Relaxed surfaces of IrRh5Se8 (P2/m)

Miller indices refer to the conventional cell with roughly a = 10.9 Å, b = 11.4 Å, c = 6.6 Å, beta = 107.7°. A slab's termination, or an adsorbate's site, needn't be the most stable one. Unless it was free, the lattice is the bulk crystal's, which may come from another functional.

A (100) slab (3 Ir, 15 Rh and 24 Se atoms), relaxed in RPBE with the first 18 atoms held:
42
Lattice="6.6573 0 0 0 11.6144 0 0 0 22.7382" pbc="T T F"
Se 3.102 0 9.624
Se 0.489 5.807 9.968
Rh 4.789 1.697 10.143
Se 3.758 3.969 10.09
Se 3.758 7.645 10.09
Rh 4.789 9.918 10.143
Se 0.41 2.409 10.247
Se 0.41 9.205 10.247
Ir 0.689 0 10.308
Se 1.1 3.406 12.513
Rh 0.811 5.807 12.456
Se 1.1 8.209 12.513
Rh 3.38 4.103 12.606
Rh 3.38 7.511 12.606
Se 4.408 1.825 12.667
Se 4.408 9.789 12.667
Se 1.021 0 12.783
Se 5.047 5.807 13.121
Se 2.72 2.42 6.965
Se 2.72 9.195 6.965
Ir 2.753 0 7.298
Se 6.017 3.834 7.411
Se 6.017 7.781 7.411
Rh 4.928 1.447 7.491
Se 2.738 5.807 7.467
Rh 4.928 10.168 7.491
Se 0.227 0 7.826
Rh 1.597 3.903 8.7
Rh 1.597 7.712 8.7
Rh 4.901 5.807 8.789
Ir 3.262 0 13.956
Rh 6.573 1.915 14.048
Rh 6.573 9.7 14.048
Se 1.31 5.807 14.947
Rh 3.269 4.351 15.243
Rh 3.269 7.264 15.243
Se 5.42 0 15.288
Se 2.154 1.935 15.338
Se 2.154 9.679 15.338
Rh 5.444 5.807 15.44
Se 5.451 3.377 15.755
Se 5.451 8.237 15.755

A (100) slab (3 Ir, 15 Rh and 24 Se atoms), relaxed in RPBE with the first 21 atoms held:
42
Lattice="6.6573 0 0 0 11.6144 0 0 0 22.7382" pbc="T T F"
Se 2.72 2.42 5.715
Se 2.72 9.195 5.715
Ir 2.753 0 6.048
Rh 4.928 1.447 6.241
Se 6.017 3.834 6.161
Se 2.738 5.807 6.217
Se 6.017 7.781 6.161
Rh 4.928 10.168 6.241
Se 0.227 0 6.576
Rh 1.597 3.903 7.45
Rh 4.901 5.807 7.539
Rh 1.597 7.712 7.45
Se 3.102 0 8.374
Se 0.489 5.807 8.718
Se 3.758 3.969 8.84
Se 3.758 7.645 8.84
Rh 4.789 1.697 8.893
Rh 4.789 9.918 8.893
Se 0.41 2.409 8.997
Se 0.41 9.205 8.997
Ir 0.689 0 9.058
Rh 0.783 5.807 11.189
Se 1.087 3.403 11.263
Rh 3.377 4.125 11.26
Rh 3.377 7.489 11.26
Se 1.087 8.212 11.263
Se 4.444 1.843 11.401
Se 4.444 9.772 11.401
Se 0.996 0 11.564
Se 5.041 5.807 11.698
Ir 3.269 0 12.693
Rh 6.573 1.916 12.8
Rh 6.573 9.698 12.8
Se 1.294 5.807 13.668
Rh 3.254 4.356 13.918
Rh 3.254 7.258 13.918
Se 5.416 0 14.038
Rh 5.426 5.807 14.049
Se 2.168 1.936 14.064
Se 2.168 9.678 14.064
Se 5.435 3.404 14.455
Se 5.435 8.211 14.455

A (100) slab (3 Ir, 15 Rh and 24 Se atoms), relaxed in RPBE with the first 21 atoms held:
42
Lattice="6.6573 0 0 0 11.6144 0 0 0 22.7382" pbc="T T F"
Se 5.451 3.377 5.733
Se 5.451 8.237 5.733
Rh 5.444 5.807 6.048
Se 5.42 0 6.2
Se 2.154 1.935 6.15
Rh 3.269 4.351 6.245
Rh 3.269 7.264 6.245
Se 2.154 9.679 6.15
Se 1.31 5.807 6.541
Rh 6.573 1.915 7.44
Rh 6.573 9.7 7.44
Ir 3.262 0 7.532
Se 5.047 5.807 8.367
Se 1.021 0 8.705
Se 4.408 1.825 8.821
Se 4.408 9.789 8.821
Rh 3.38 4.103 8.882
Rh 3.38 7.511 8.882
Se 1.1 3.406 8.976
Rh 0.811 5.807 9.032
Se 1.1 8.209 8.976
Ir 0.721 0 11.165
Se 0.425 2.412 11.238
Se 0.425 9.202 11.238
Rh 4.793 1.669 11.252
Rh 4.793 9.946 11.252
Se 3.718 3.947 11.39
Se 3.718 7.667 11.39
Se 0.507 5.807 11.552
Se 3.105 0 11.677
Rh 4.889 5.807 12.688
Rh 1.594 3.9 12.791
Rh 1.594 7.715 12.791
Se 0.247 0 13.636
Rh 4.947 1.447 13.92
Rh 4.947 10.167 13.92
Ir 2.779 0 14.048
Se 2.738 5.807 14.025
Se 6.004 3.834 14.053
Se 6.004 7.78 14.053
Se 2.735 2.394 14.468
Se 2.735 9.22 14.468

A (100) slab with H added as an adsorbate (1 H, 3 Ir, 15 Rh and 24 Se atoms), relaxed in RPBE with the first 21 atoms held:
43
Lattice="6.6573 0 0 0 11.6144 0 0 0 22.7382" pbc="T T F"
Se 2.72 2.42 5.715
Se 2.72 9.195 5.715
Ir 2.753 0 6.048
Rh 4.928 1.447 6.241
Se 6.017 3.834 6.161
Se 2.738 5.807 6.217
Se 6.017 7.781 6.161
Rh 4.928 10.168 6.241
Se 0.227 0 6.576
Rh 1.597 3.903 7.45
Rh 4.901 5.807 7.539
Rh 1.597 7.712 7.45
Se 3.102 0 8.374
Se 0.489 5.807 8.718
Se 3.758 3.969 8.84
Se 3.758 7.645 8.84
Rh 4.789 1.697 8.893
Rh 4.789 9.918 8.893
Se 0.41 2.409 8.997
Se 0.41 9.205 8.997
Ir 0.689 0 9.058
Rh 0.78 5.807 11.178
Se 1.085 3.402 11.265
Rh 3.374 4.114 11.284
Rh 3.374 7.5 11.283
Se 1.085 8.212 11.264
Se 4.443 1.843 11.393
Se 4.443 9.771 11.393
Se 0.997 0 11.545
Se 5.042 5.807 11.703
Ir 3.266 0 12.674
Rh 6.572 1.908 12.788
Rh 6.572 9.706 12.788
Se 1.324 5.807 13.656
Se 5.406 0 14.031
Rh 3.197 4.12 13.979
Rh 5.474 5.807 14.037
Rh 3.197 7.494 13.979
Se 2.145 1.884 14.07
Se 2.145 9.729 14.07
Se 5.446 3.369 14.473
Se 5.446 8.244 14.473
H 3.78 5.807 14.561

A (100) slab with H added as an adsorbate (1 H, 3 Ir, 15 Rh and 24 Se atoms), relaxed in RPBE with the first 21 atoms held:
43
Lattice="6.6573 0 0 0 11.6144 0 0 0 22.7382" pbc="T T F"
Se 5.451 3.377 5.733
Se 5.451 8.237 5.733
Rh 5.444 5.807 6.048
Se 5.42 0 6.2
Se 2.154 1.935 6.15
Rh 3.269 4.351 6.245
Rh 3.269 7.264 6.245
Se 2.154 9.679 6.15
Se 1.31 5.807 6.541
Rh 6.573 1.915 7.44
Rh 6.573 9.7 7.44
Ir 3.262 0 7.532
Se 5.047 5.807 8.367
Se 1.021 0 8.705
Se 4.408 1.825 8.821
Se 4.408 9.789 8.821
Rh 3.38 4.103 8.882
Rh 3.38 7.511 8.882
Se 1.1 3.406 8.976
Rh 0.811 5.807 9.032
Se 1.1 8.209 8.976
Ir 0.721 0.002 11.17
Se 0.421 2.412 11.233
Se 0.446 9.208 11.229
Rh 4.795 1.665 11.258
Rh 4.801 9.947 11.277
Se 3.714 3.936 11.392
Se 3.724 7.655 11.385
Se 0.513 5.79 11.537
Se 3.106 11.613 11.676
Rh 4.884 5.742 12.675
Rh 1.588 3.889 12.782
Rh 1.641 7.7 12.78
Se 0.243 0.038 13.641
Rh 4.944 1.461 13.925
Se 2.748 5.785 14.02
Se 6.01 7.779 13.976
Rh 4.925 10.239 13.978
Ir 2.757 0.019 14.05
Se 6 3.838 14.081
Se 2.729 2.408 14.464
Se 2.737 9.235 14.475
H 6.226 7.362 15.397

A (100) slab with H added as an adsorbate (1 H, 3 Ir, 15 Rh and 24 Se atoms), relaxed in RPBE with the first 21 atoms held:
43
Lattice="6.6573 0 0 0 11.6144 0 0 0 22.7382" pbc="T T F"
Se 5.451 3.377 5.733
Se 5.451 8.237 5.733
Rh 5.444 5.807 6.048
Se 5.42 0 6.2
Se 2.154 1.935 6.15
Rh 3.269 4.351 6.245
Rh 3.269 7.264 6.245
Se 2.154 9.679 6.15
Se 1.31 5.807 6.541
Rh 6.573 1.915 7.44
Rh 6.573 9.7 7.44
Ir 3.262 0 7.532
Se 5.047 5.807 8.367
Se 1.021 0 8.705
Se 4.408 1.825 8.821
Se 4.408 9.789 8.821
Rh 3.38 4.103 8.882
Rh 3.38 7.511 8.882
Se 1.1 3.406 8.976
Rh 0.811 5.807 9.032
Se 1.1 8.209 8.976
Ir 0.731 0 11.16
Se 0.429 2.412 11.24
Se 0.429 9.204 11.239
Rh 4.798 1.68 11.27
Rh 4.797 9.935 11.27
Se 3.72 3.949 11.382
Se 3.72 7.667 11.382
Se 0.512 5.808 11.533
Se 3.117 0.001 11.685
Rh 4.896 5.808 12.673
Rh 1.593 3.904 12.783
Rh 1.593 7.711 12.782
Se 0.225 0 13.633
Ir 2.734 0.001 14.045
Rh 4.986 1.664 13.974
Se 2.747 5.808 14.023
Rh 4.986 9.952 13.974
Se 6.023 3.9 14.062
Se 6.023 7.716 14.061
Se 2.721 2.432 14.482
Se 2.721 9.183 14.481
H 4.381 11.612 14.654

A (100) slab with S added as an adsorbate (3 Ir, 15 Rh, 1 S and 24 Se atoms), relaxed in RPBE with the first 21 atoms held:
43
Lattice="6.6573 0 0 0 11.6144 0 0 0 22.7382" pbc="T T F"
Se 5.451 3.377 5.733
Se 5.451 8.237 5.733
Rh 5.444 5.807 6.048
Se 5.42 0 6.2
Se 2.154 1.935 6.15
Rh 3.269 4.351 6.245
Rh 3.269 7.264 6.245
Se 2.154 9.679 6.15
Se 1.31 5.807 6.541
Rh 6.573 1.915 7.44
Rh 6.573 9.7 7.44
Ir 3.262 0 7.532
Se 5.047 5.807 8.367
Se 1.021 0 8.705
Se 4.408 1.825 8.821
Se 4.408 9.789 8.821
Rh 3.38 4.103 8.882
Rh 3.38 7.511 8.882
Se 1.1 3.406 8.976
Rh 0.811 5.807 9.032
Se 1.1 8.209 8.976
Se 0.453 2.416 11.24
Se 0.454 9.198 11.24
Ir 0.824 0 11.266
Rh 4.827 1.703 11.278
Rh 4.827 9.911 11.278
Se 3.695 3.946 11.36
Se 3.695 7.668 11.36
Se 0.446 5.807 11.503
Se 3.211 0 11.614
Rh 1.552 3.937 12.745
Rh 4.829 5.807 12.658
Rh 1.552 7.677 12.745
Se 0.009 0 13.654
Ir 2.507 0 13.91
Se 5.968 3.936 14.028
Se 2.704 5.807 14.02
Se 5.968 7.678 14.028
Rh 4.883 1.764 14.051
Rh 4.884 9.85 14.051
Se 2.571 2.478 14.434
Se 2.572 9.136 14.434
S 4.195 0 15.44

A (100) slab with S added as an adsorbate (3 Ir, 15 Rh, 1 S and 24 Se atoms), relaxed in RPBE with the first 21 atoms held:
43
Lattice="6.6573 0 0 0 11.6144 0 0 0 22.7382" pbc="T T F"
Se 2.72 2.42 5.715
Se 2.72 9.195 5.715
Ir 2.753 0 6.048
Rh 4.928 1.447 6.241
Se 6.017 3.834 6.161
Se 2.738 5.807 6.217
Se 6.017 7.781 6.161
Rh 4.928 10.168 6.241
Se 0.227 0 6.576
Rh 1.597 3.903 7.45
Rh 4.901 5.807 7.539
Rh 1.597 7.712 7.45
Se 3.102 0 8.374
Se 0.489 5.807 8.718
Se 3.758 3.969 8.84
Se 3.758 7.645 8.84
Rh 4.789 1.697 8.893
Rh 4.789 9.918 8.893
Se 0.41 2.409 8.997
Se 0.41 9.205 8.997
Ir 0.689 0 9.058
Se 1.058 3.399 11.259
Rh 3.344 4.1 11.297
Rh 0.696 5.807 11.275
Rh 3.345 7.514 11.297
Se 1.058 8.215 11.259
Se 4.462 1.851 11.379
Se 4.461 9.763 11.379
Se 1.046 0 11.527
Se 4.965 5.807 11.643
Ir 3.326 0 12.671
Rh 6.604 1.88 12.758
Rh 6.604 9.734 12.758
Se 1.491 5.807 13.671
Rh 5.651 5.807 13.936
Se 5.447 0 14.039
Se 2.184 1.858 14.042
Se 2.184 9.756 14.042
Rh 3.267 4.043 14.057
Rh 3.267 7.571 14.057
Se 5.571 3.327 14.455
Se 5.571 8.287 14.455
S 3.938 5.807 15.443
